Monoclinic CaCoS2O8 from first principles

This crystal was modelled from BaCoS2O8 (C2/m; itself a constructed crystal) by replacing Ba by Ca.

Structure relaxed by HSE06 in our DFT code. Also run on that structure: PBEsol+SOC (VASP). Relaxed separately: r2SCAN (our DFT code).

Computing times, on virtual CPUs of a shared AMD EPYC server
Method | k-points | One run
HSE06 (our DFT code) | 5×5×3 | 77 s on 2 CPUs
r2SCAN (our DFT code) | 5×5×3 | 80 s on 1 CPU
PBEsol+SOC (VASP) | 5×5×3 | not given
r2SCAN+rVV10 (our DFT code) | 5×5×3 | 41 s on 1 CPU
MGGAC (VASP) | 5×5×3 | not given
HISS (our DFT code) | 3×3×2 | 81 s on 1 CPU
PBEsol+DMFT (w2dynamics) | 8×8×6 | not given
One run is the wall time to compute the 12-atom cell from scratch, at fixed geometry with those k-points, plus any analysis of its bands, orbitals and charges, which differs between methods. Semilocal runs correct the energies, forces and stresses of HISS (our DFT code) for a coarse k-mesh, and a single run's time leaves them out. DMFT's k-points and times are for primitive cells, which can have fewer atoms, and one run covers its bands and all the iterations of its loop.

The formation energy's elemental references include the S8 molecule. Bulk CaCoS2O8 was computed with parallel spins. At its relaxed geometry under PBEsol, the lower of two antiparallel starts ends within 15 meV per magnetic atom, so the true order is left open.

data_CaCoS2O8
_symmetry_space_group_name_H-M 'C2/m'
_symmetry_Int_Tables_number 12
_cell_length_a 8.107
_cell_length_b 5.238
_cell_length_c 7.127
_cell_angle_alpha 90
_cell_angle_beta 92.4
_cell_angle_gamma 90
loop_
_atom_site_label
_atom_site_fract_x
_atom_site_fract_y
_atom_site_fract_z
O1 0.2431 0 0.5676
O2 0.7245 0 0.0905
O3 0.0367 0.2684 0.2747
S1 0.6428 0 0.2694
Co1 0 0 0.5
Ca1 0 0 0

Band gap (eV): HSE06 gives 4.95, r2SCAN gives 1.80, PBEsol+SOC gives 0.36
Formation energy (eV/atom): HSE06 gives −1.913, r2SCAN gives −1.893
Spin moment per atom (μB): HSE06 gives 0.25, r2SCAN gives 0.25, PBEsol+SOC gives 0.25
Volume per atom (Å³): HSE06 gives 12.60, r2SCAN gives 12.32

The hybrid HISS in our DFT code disagrees on the band gap, giving 6.54 eV. Dynamical mean-field theory (PBEsol+DMFT in w2dynamics; U = 8.1 eV and J = 0.88 eV on Co d; a static U of 8 eV on O p and 3 eV on S p) describes the paramagnet at 600 K. Such results depend on U and J, and a gap is typically 0.6 eV off. The paramagnet is an insulator, whose states are 91% Co d just below the gap and 96% just above. It has a gap of about 5.3 eV and unscreened d moments of up to 2.9 μB.

At 0 K, HSE06 finds no imaginary vibration at the zone centre, though PBEsol in our DFT code finds it unstable, with imaginary vibration at the zone centre (down to 32i cm⁻¹).